Relaxed structures from a DFT study of O on C's site next to O on C's site in SiC (P63mc); 4H polytype

They can include metastable forms, forms that only their symmetry keeps from distorting, and reference structures, such as a clean host or a free molecule. Many lattices were held, and may come from another functional. Learned potentials proposed many of the starting structures, and made any amorphous part.

A supercell with the defect (46 C, 2 O and 48 Si atoms), relaxed in r2SCAN:
96
Lattice="9.2337 5.3311 0 -9.2337 5.3311 0 0 5.3311 10.0772" pbc="T T T"
Si 1.665 2.558 0.012
Si -1.5 2.683 0.001
Si -4.558 2.771 0.001
Si -6.177 5.342 0.001
Si -3.071 5.399 0.003
Si 3.26 5.451 0.042
Si 1.598 7.984 0.002
Si 0.006 10.652 0.001
Si 3.984 2.52 0.196
C -1.571 8.013 1.844
C -1.555 2.662 1.888
C 1.487 2.657 1.946
C -6.172 5.329 1.901
C -3.087 5.343 1.89
C -0.007 5.326 1.879
C 3.08 5.338 1.9
C 6.143 5.298 1.851
C 1.535 7.993 1.889
C 4.615 8.014 1.89
C -0.01 10.66 1.893
C -4.658 7.973 1.972
Si -0.024 1.779 2.54
Si -1.55 4.44 2.513
Si 1.525 4.431 2.521
Si 4.607 4.422 2.53
Si -4.627 4.453 2.533
Si -3.104 7.111 2.517
Si -0.016 7.1 2.493
Si 3.08 7.119 2.532
Si 6.144 7.105 2.504
Si -1.543 9.775 2.514
Si 1.53 9.772 2.526
Si -6.205 7.096 2.581
C -1.55 4.433 4.408
C 1.538 4.442 4.418
C -3.081 7.105 4.419
C -0.027 7.097 4.373
C 3.08 7.112 4.421
C 6.144 7.099 4.404
C -4.621 9.774 4.418
C -1.549 9.768 4.409
C 1.531 9.767 4.417
C 4.614 9.776 4.428
C -0.016 12.427 4.436
C -6.174 7.09 4.459
Si -3.082 5.331 5.039
Si -0.01 5.326 5.021
Si 3.075 5.334 5.04
Si -4.626 7.996 5.039
Si -1.546 7.993 5.036
Si 1.514 7.983 5.005
Si 7.684 7.988 5.029
Si -3.086 10.66 5.04
Si -0.005 10.653 5.047
Si -7.704 7.991 5.051
Si 4.614 8.006 5.06
Si 3.072 10.642 5.075
C 1.483 7.953 6.846
C -0.013 5.315 6.907
C -4.615 8.01 6.92
C -1.542 7.998 6.929
C -6.154 10.672 6.924
C -3.08 10.67 6.927
C 0.008 10.654 6.937
C -1.538 13.323 6.929
C 1.545 13.322 6.939
C 4.628 8.014 6.974
C 3.085 10.639 6.959
C 6.157 10.665 6.95
Si 1.519 6.209 7.536
Si 6.185 8.895 7.509
Si -1.534 11.544 7.547
Si 0.015 14.213 7.548
Si -1.526 6.227 7.558
Si 2.977 8.814 7.582
Si -6.149 8.898 7.556
Si -3.072 8.9 7.557
Si 0.013 8.868 7.558
Si 1.56 11.536 7.564
Si -4.622 11.57 7.57
Si 4.612 11.576 7.556
O 6.546 9.026 9.295
C 1.507 6.153 9.418
C -4.63 11.605 9.449
C -1.517 11.587 9.443
C 4.708 11.721 9.434
C 0.057 14.198 9.448
C -1.526 6.223 9.454
C -6.128 8.904 9.453
C 0.076 8.868 9.457
C -3.025 8.961 9.453
C 1.623 11.501 9.46
O 4.232 9.42 9.765
Si 0.052 10.636 10.074
Si 6.15 10.713 10.054
Si -1.437 13.327 10.056

A supercell with the defect (46 C, 2 O and 48 Si atoms), relaxed in HSE06:
96
Lattice="9.2337 5.3311 0 -9.2337 5.3311 0 0 5.3311 10.0772" pbc="T T T"
Si 1.661 2.558 0.019
Si -1.498 2.683 0
Si -4.557 2.77 0.001
Si -3.073 5.401 0.003
Si 3.262 5.449 0.04
Si 1.598 7.983 0.001
Si 0.006 10.653 0.001
Si 3.98 2.527 0.195
C -1.573 8.013 1.843
C -1.555 2.661 1.889
C 1.484 2.654 1.949
C -6.172 5.33 1.899
C -3.087 5.343 1.89
C -0.008 5.326 1.879
C 3.079 5.338 1.899
C 6.142 5.297 1.85
C 1.535 7.992 1.889
C 4.614 8.014 1.89
C -0.011 10.659 1.894
C -4.662 7.971 1.972
Si -0.026 1.777 2.543
Si -1.551 4.44 2.512
Si 1.525 4.431 2.521
Si 4.605 4.422 2.529
Si -4.628 4.453 2.532
Si -3.106 7.11 2.517
Si -0.017 7.101 2.491
Si 3.079 7.119 2.531
Si 6.143 7.104 2.504
Si -1.544 9.774 2.515
Si 1.53 9.772 2.525
Si -6.207 7.094 2.585
C -1.55 4.433 4.408
C 1.538 4.441 4.418
C -3.081 7.105 4.419
C -0.028 7.097 4.371
C 3.08 7.111 4.42
C 6.144 7.098 4.404
C -4.621 9.774 4.417
C -1.549 9.768 4.41
C 1.531 9.767 4.416
C 4.614 9.775 4.427
C -0.017 12.427 4.438
C -6.175 7.089 4.462
Si -3.082 5.331 5.038
Si -0.01 5.326 5.021
Si 3.075 5.334 5.04
Si -4.627 7.997 5.037
Si -1.545 7.993 5.036
Si 1.514 7.982 5.003
Si 7.683 7.988 5.029
Si -3.087 10.66 5.04
Si -0.005 10.652 5.047
Si -7.705 7.99 5.051
Si 4.614 8.006 5.06
Si 3.072 10.64 5.076
C 1.484 7.952 6.843
C -0.012 5.316 6.907
C -4.614 8.01 6.919
C -1.54 7.999 6.929
C -6.154 10.672 6.924
C -3.081 10.671 6.928
C 0.008 10.653 6.938
C 6.158 10.666 6.949
C -1.537 13.323 6.929
C 1.546 13.322 6.94
C 4.63 8.015 6.973
C 3.086 10.637 6.959
Si 1.521 6.211 7.536
Si 6.186 8.897 7.509
Si -1.534 11.543 7.547
Si 0.016 14.214 7.548
Si -1.525 6.228 7.557
Si 2.978 8.812 7.588
Si -6.148 8.897 7.555
Si -3.072 8.9 7.557
Si 0.017 8.867 7.558
Si 1.561 11.535 7.564
Si -4.623 11.572 7.57
Si 4.612 11.576 7.554
O 6.551 9.03 9.293
C 1.508 6.155 9.419
C -1.517 11.588 9.443
C 4.709 11.721 9.433
C 0.059 14.199 9.448
C -1.526 6.223 9.454
C -6.127 8.902 9.452
C 0.08 8.867 9.458
C -3.023 8.963 9.453
C 1.624 11.5 9.46
C -4.635 11.608 9.451
O 4.24 9.425 9.769
Si 0.052 10.637 10.073
Si -6.177 10.669 10.076
Si 6.15 10.71 10.051
Si -1.437 13.33 10.054

A supercell with the defect (46 C, 2 O and 48 Si atoms), relaxed in PBEsol:
96
Lattice="9.2337 5.3311 0 -9.2337 5.3311 0 0 5.3311 10.0772" pbc="T T T"
Si 1.659 2.572 0.015
Si -1.5 2.68 0.001
Si -4.557 2.777 0.004
Si -6.176 5.342 0.002
Si -3.07 5.401 0.004
Si 3.25 5.452 0.033
Si 1.6 7.984 0.003
Si 0.005 10.655 0.003
Si 3.99 2.52 0.193
C -1.57 8.012 1.846
C -1.556 2.661 1.889
C 1.487 2.657 1.944
C -6.171 5.33 1.9
C -3.088 5.342 1.892
C -0.009 5.325 1.88
C 3.078 5.334 1.894
C 6.141 5.297 1.85
C 1.535 7.992 1.89
C 4.613 8.014 1.892
C -0.01 10.66 1.895
C -4.656 7.975 1.969
Si -0.026 1.778 2.542
Si -1.551 4.439 2.514
Si 1.525 4.431 2.521
Si 4.606 4.423 2.529
Si -4.628 4.453 2.535
Si -3.101 7.111 2.519
Si -0.016 7.101 2.493
Si 3.08 7.118 2.53
Si 6.142 7.101 2.503
Si -1.545 9.775 2.515
Si 1.53 9.771 2.527
Si -6.205 7.095 2.581
C -1.551 4.433 4.409
C 1.537 4.441 4.417
C -3.081 7.104 4.42
C -0.027 7.096 4.374
C 3.08 7.11 4.42
C 6.142 7.097 4.404
C -4.622 9.774 4.416
C -1.55 9.767 4.41
C 1.531 9.766 4.417
C 4.613 9.775 4.43
C -0.016 12.426 4.436
C -6.175 7.087 4.461
Si -3.082 5.33 5.042
Si -0.011 5.326 5.021
Si 3.074 5.333 5.04
Si -4.627 7.996 5.037
Si -1.545 7.993 5.038
Si 1.515 7.983 5.005
Si 7.682 7.987 5.03
Si -3.087 10.659 5.04
Si -0.006 10.652 5.047
Si -7.705 7.991 5.05
Si 4.613 8.006 5.063
Si 3.071 10.638 5.079
C -0.012 5.316 6.908
C -4.615 8.011 6.919
C -1.541 7.998 6.931
C 1.489 7.956 6.851
C -6.155 10.672 6.924
C -3.082 10.669 6.927
C 0.007 10.653 6.937
C -1.537 13.321 6.929
C 1.545 13.322 6.939
C 4.625 8.014 6.977
C 3.086 10.636 6.965
C 6.157 10.666 6.953
Si 1.52 6.211 7.538
Si 6.184 8.893 7.509
Si -1.535 11.542 7.547
Si 0.015 14.214 7.548
Si -1.525 6.227 7.561
Si 2.984 8.817 7.593
Si -6.149 8.898 7.556
Si -3.073 8.899 7.558
Si 0.014 8.868 7.56
Si 1.558 11.537 7.563
Si -4.623 11.568 7.57
Si 4.611 11.578 7.556
O 6.553 9.019 9.296
C 1.51 6.163 9.421
C -4.63 11.605 9.449
C -1.516 11.586 9.443
C 4.704 11.728 9.433
C 0.064 14.201 9.448
C -1.53 6.221 9.456
C -6.128 8.906 9.453
C 0.079 8.868 9.459
C -3.02 8.964 9.453
C 1.617 11.502 9.458
O 4.256 9.426 9.733
Si 0.048 10.638 10.074
Si 6.138 10.704 10.05
Si -1.43 13.325 10.058

A supercell with the defect (46 C, 2 O and 48 Si atoms), relaxed in RPBE:
96
Lattice="9.2337 5.3311 0 -9.2337 5.3311 0 0 5.3311 10.0772" pbc="T T T"
Si 1.664 2.571 0.005
Si -1.498 2.683 0
Si -4.557 2.778 0.005
Si -6.175 5.345 0.001
Si -3.069 5.4 0.004
Si 3.249 5.455 0.036
Si 1.6 7.984 0.003
Si 0.006 10.654 0.002
Si 3.985 2.513 0.195
C -1.569 8.012 1.847
C -1.555 2.662 1.889
C 1.488 2.66 1.94
C -6.17 5.331 1.9
C -3.087 5.343 1.892
C -0.009 5.326 1.88
C 3.078 5.336 1.897
C 6.143 5.299 1.852
C 1.535 7.993 1.89
C 4.614 8.016 1.893
C -0.009 10.661 1.894
C -4.653 7.976 1.968
Si -0.024 1.779 2.54
Si -1.55 4.44 2.514
Si 1.525 4.432 2.521
Si 4.607 4.424 2.529
Si -4.627 4.454 2.536
Si -3.101 7.111 2.519
Si -0.016 7.101 2.493
Si 3.08 7.12 2.531
Si 6.143 7.104 2.505
Si -1.543 9.776 2.516
Si 1.531 9.772 2.527
Si -6.205 7.097 2.578
C -1.551 4.433 4.409
C 1.538 4.441 4.417
C -3.081 7.104 4.42
C -0.027 7.097 4.374
C 3.08 7.111 4.42
C 6.142 7.099 4.405
C -4.622 9.774 4.416
C -1.549 9.768 4.41
C 1.531 9.767 4.417
C 4.613 9.775 4.43
C -0.015 12.427 4.434
C -6.174 7.087 4.46
Si -3.082 5.33 5.041
Si -0.011 5.326 5.021
Si 3.075 5.333 5.04
Si -7.705 7.991 5.049
Si -4.627 7.996 5.037
Si -1.545 7.993 5.038
Si 1.515 7.983 5.004
Si 7.682 7.987 5.029
Si -3.087 10.66 5.04
Si -0.006 10.653 5.047
Si 4.612 8.006 5.064
Si 3.071 10.638 5.08
C 1.486 7.955 6.849
C -0.013 5.315 6.907
C -4.616 8.01 6.919
C -1.541 7.999 6.93
C -6.154 10.671 6.924
C -3.082 10.669 6.927
C 0.007 10.653 6.937
C -1.538 13.321 6.928
C 1.545 13.321 6.939
C 4.622 8.014 6.98
C 3.085 10.632 6.968
C 6.156 10.666 6.952
Si 1.52 6.21 7.536
Si 6.182 8.893 7.506
Si -1.535 11.542 7.547
Si 0.015 14.213 7.548
Si -1.525 6.228 7.559
Si 2.976 8.812 7.604
Si -6.149 8.897 7.556
Si -3.073 8.899 7.558
Si 0.014 8.868 7.559
Si 1.558 11.537 7.564
Si -4.623 11.568 7.57
Si 4.611 11.577 7.557
O 6.547 9.017 9.301
C 1.508 6.159 9.418
C -4.626 11.604 9.448
C -1.515 11.585 9.443
C 4.705 11.728 9.435
C 0.063 14.2 9.448
C -1.526 6.224 9.455
C -6.128 8.906 9.453
C 0.079 8.869 9.457
C -3.02 8.963 9.453
C 1.617 11.503 9.459
O 4.237 9.42 9.727
Si 0.049 10.637 10.074
Si 6.146 10.714 10.054
Si -1.429 13.323 10.06
